Relaxed structures: P2/c GdTaO4(001) on Pca21 HfO2(210)

2 cells of GdTaO4(001) on 1 of HfO2(210), with [100] along [001]; the film is strained by +3.5% and −2.0% in the plane and +0.0% along its normal. The learned potential PET-MAD placed the film on the substrate, for up to three pairs of terminations. DFT then relaxed up to 6 Å on each side of the interface, with the rest of the substrate held and the rest of the film rigid, and the same atoms of each slab alone.

The interface (14 Gd, 32 Hf, 120 O and 14 Ta atoms), relaxed in r2SCAN+rVV10:
180
Lattice="5.0371 0 0 0 11.3077 0 0 0 50.4" pbc="T T F"
O 1.145 0.818 6.599
O 0.89 6.325 6.601
Hf 0.137 10.591 7.27
Hf 2.059 5.002 7.427
O 1.354 8.991 7.384
O 3.919 8.879 7.54
O 0.923 3.382 7.567
O 3.427 3.358 7.646
O 3.421 0.025 7.957
Hf 2.258 1.742 7.99
Hf 0.121 7.396 8.11
O 3.447 6.15 8.314
Hf 2.619 9.496 8.976
O 0.978 5.498 9.12
O 0.901 10.839 9.079
Hf 4.829 3.634 9.263
O 1.148 2.039 9.69
O 1.318 8.009 9.813
O 3.681 1.97 9.889
O 3.848 7.971 10.001
O 3.191 4.414 10.308
Hf 2.591 6.344 10.338
O 3.268 10.613 10.613
Hf 4.982 0.486 10.661
O 0.644 3.852 11.327
Hf 2.443 2.752 11.396
Hf 0.015 8.207 11.68
O 0.719 10.094 11.688
O 1.261 6.49 11.996
O 3.779 6.416 12.137
O 1.261 1.196 12.183
O 3.779 1.123 12.324
O 3.213 8.821 12.604
Hf 2.522 10.729 12.629
O 3.213 3.809 12.938
Hf 0.003 4.918 12.931
Hf 2.522 7.142 13.705
O 0.694 8.252 13.698
Hf 0.003 1.331 14.008
O 0.694 3.239 14.032
O 1.261 10.938 14.312
O 1.261 5.644 14.499
O 3.779 10.864 14.453
O 3.779 5.571 14.641
O 3.213 1.961 14.92
Hf 2.522 3.869 14.945
Hf 0.003 9.366 15.247
O 3.213 8.257 15.254
Hf 2.522 0.283 16.021
O 0.694 1.392 16.014
Hf 0.003 5.779 16.324
O 0.694 7.687 16.348
O 1.261 4.078 16.628
O 3.779 4.004 16.769
O 1.261 10.092 16.815
O 3.779 10.018 16.957
O 3.213 6.409 17.236
Hf 2.522 8.317 17.261
O 3.213 1.397 17.57
Hf 0.003 2.506 17.563
Hf 2.522 4.73 18.337
O 0.694 5.839 18.33
Hf 0.003 10.227 18.64
O 0.694 0.827 18.664
O 1.261 8.525 18.944
O 1.261 3.232 19.132
O 3.779 8.452 19.085
O 3.776 3.156 19.306
Hf 2.531 1.446 19.589
O 3.243 10.86 19.613
O 3.163 5.782 19.935
Hf 4.977 6.908 19.862
O 0.752 10.34 20.633
Hf 2.484 9.182 20.657
Hf 0.049 3.318 20.949
O 0.662 5.237 20.974
O 1.325 1.7 21.27
O 3.824 1.61 21.416
O 1.173 7.684 21.368
O 3.683 7.585 21.536
Hf 2.35 5.992 21.994
O 3.444 4.113 22.189
Hf 0.061 0.098 22.275
O 3.473 9.998 22.327
O 0.859 3.477 22.971
Hf 2.608 2.242 23.078
Hf 4.812 7.965 23.191
O 0.991 9.623 23.214
O 0.92 6.32 23.554
O 1.366 0.766 23.67
O 3.489 6.309 23.679
O 3.856 0.71 23.831
Hf 4.638 4.691 23.942
Hf 2.573 10.452 24.207
O 3.276 3.298 24.747
O 3.854 8.886 24.814
O 0.414 4.32 25.829
O 1.457 9.674 25.932
O 2.613 0.711 26.142
O 2.386 6.526 26.216
Gd 3.816 2.616 26.817
Gd 3.634 8.274 26.934
Ta 1.279 5.41 27.079
Ta 1.481 11.032 27.186
O 5.021 0.825 27.6
O 4.959 6.547 27.711
O 2.574 4.384 28.136
O 0.15 3.827 28.434
O 0.201 9.505 28.395
O 2.641 10.084 28.391
O 2.525 1.706 28.678
O 2.504 7.373 28.808
Gd 4.067 0.004 29.621
Ta 1.472 3.012 29.572
Gd 3.98 5.601 29.608
Ta 1.425 8.662 29.646
O 0.33 1.782 30.396
O 0.257 7.421 30.403
O 2.786 3.715 30.855
O 0.447 4.457 30.977
O 2.719 9.336 30.972
O 0.405 10.113 30.996
O 2.908 0.735 31.476
O 2.908 6.389 31.476
Gd 4.257 2.549 32.264
Ta 1.735 5.171 32.262
Gd 4.257 8.203 32.264
Ta 1.735 10.825 32.262
O 0.569 0.739 33.05
O 0.569 6.393 33.05
O 0.736 3.694 33.576
O 3.039 4.493 33.596
O 0.736 9.348 33.576
O 3.039 10.147 33.596
O 3.209 1.795 34.121
O 3.209 7.449 34.121
Ta 2.043 3.015 34.909
Gd 4.559 5.637 34.907
Ta 2.043 8.669 34.909
Gd 4.559 11.291 34.907
O 0.872 1.795 35.694
O 0.872 7.449 35.694
O 3.346 3.692 36.24
O 1.038 4.493 36.221
O 3.346 9.345 36.24
O 1.038 10.146 36.221
O 3.515 0.735 36.765
O 3.515 6.389 36.765
Gd 4.863 2.549 37.552
Ta 2.341 5.171 37.551
Gd 4.863 8.203 37.552
Ta 2.341 10.825 37.551
O 1.175 0.739 38.339
O 1.175 6.393 38.339
O 3.657 4.434 38.799
O 3.657 10.088 38.799
O 1.309 3.73 38.905
O 1.309 9.384 38.905
O 3.767 1.72 39.363
O 3.767 7.374 39.363
Ta 2.642 2.972 40.158
Gd 0.101 5.573 40.187
Ta 2.642 8.626 40.158
Gd 0.101 11.227 40.187
O 1.457 1.757 40.984
O 1.457 7.41 40.984
O 3.991 3.761 41.266
O 3.991 9.415 41.266
O 1.539 4.378 41.689
O 1.539 10.032 41.689
O 4.14 0.816 42.064
O 4.14 6.47 42.064
Gd 0.269 2.572 42.736
Gd 0.269 8.226 42.736
Ta 2.827 5.324 42.824
Ta 2.827 10.978 42.824
O 1.737 0.891 43.668
O 1.737 6.545 43.668
O 3.692 4.074 43.86
O 3.692 9.728 43.86

The strained slab of P2/c GdTaO4(001) alone (14 Gd, 56 O and 14 Ta atoms), relaxed in r2SCAN+rVV10:
84
Lattice="5.0371 0 0 0 11.3077 0 0 0 32" pbc="T T F"
O 0.346 4.061 7.004
O 0.346 9.715 7.004
O 2.283 0.844 7.21
O 2.283 6.498 7.21
Gd 3.73 2.575 8.089
Ta 1.177 5.303 8.064
Gd 3.73 8.229 8.089
Ta 1.177 10.957 8.064
O 4.911 0.827 8.794
O 4.911 6.481 8.794
O 2.478 4.375 9.201
O 2.478 10.029 9.201
O 0.039 3.787 9.6
O 0.039 9.441 9.6
O 2.549 1.77 9.89
O 2.549 7.424 9.89
Ta 1.378 2.995 10.726
Gd 3.91 5.582 10.697
Ta 1.378 8.649 10.726
Gd 3.91 11.236 10.697
O 0.263 1.731 11.512
O 0.263 7.384 11.512
O 2.706 3.744 11.979
O 2.706 9.398 11.979
O 0.361 4.438 12.099
O 0.361 10.092 12.099
O 2.843 0.742 12.569
O 2.843 6.396 12.569
Gd 4.191 2.557 13.357
Ta 1.669 5.179 13.356
Gd 4.191 8.21 13.357
Ta 1.669 10.832 13.356
O 0.503 0.747 14.143
O 0.503 6.401 14.143
O 0.67 3.702 14.669
O 2.973 4.501 14.69
O 0.67 9.356 14.669
O 2.973 10.154 14.69
O 3.143 1.803 15.214
O 3.143 7.457 15.214
Ta 1.977 3.023 16.002
Gd 4.493 5.644 16
Ta 1.977 8.677 16.002
Gd 4.493 11.298 16
O 0.806 1.803 16.787
O 0.806 7.457 16.787
O 3.281 3.699 17.333
O 0.972 4.5 17.314
O 3.281 9.353 17.333
O 0.972 10.154 17.314
O 3.449 0.742 17.858
O 3.449 6.396 17.858
Gd 4.798 2.557 18.646
Ta 2.276 5.179 18.645
Gd 4.798 8.21 18.646
Ta 2.276 10.832 18.645
O 1.109 0.747 19.432
O 1.109 6.401 19.432
O 3.592 4.442 19.892
O 3.592 10.095 19.892
O 1.244 3.737 19.998
O 1.244 9.391 19.998
O 3.701 1.728 20.456
O 3.701 7.382 20.456
Ta 2.576 2.979 21.251
Gd 0.036 5.581 21.28
Ta 2.576 8.633 21.251
Gd 0.036 11.234 21.28
O 1.392 1.764 22.077
O 1.392 7.418 22.077
O 3.926 3.768 22.359
O 3.926 9.422 22.359
O 1.473 4.386 22.782
O 1.473 10.039 22.782
O 4.075 0.824 23.157
O 4.075 6.478 23.157
Gd 0.203 2.58 23.829
Gd 0.203 8.234 23.829
Ta 2.761 5.332 23.917
Ta 2.761 10.986 23.917
O 1.672 0.898 24.761
O 1.672 6.552 24.761
O 3.626 4.082 24.953
O 3.626 9.736 24.953
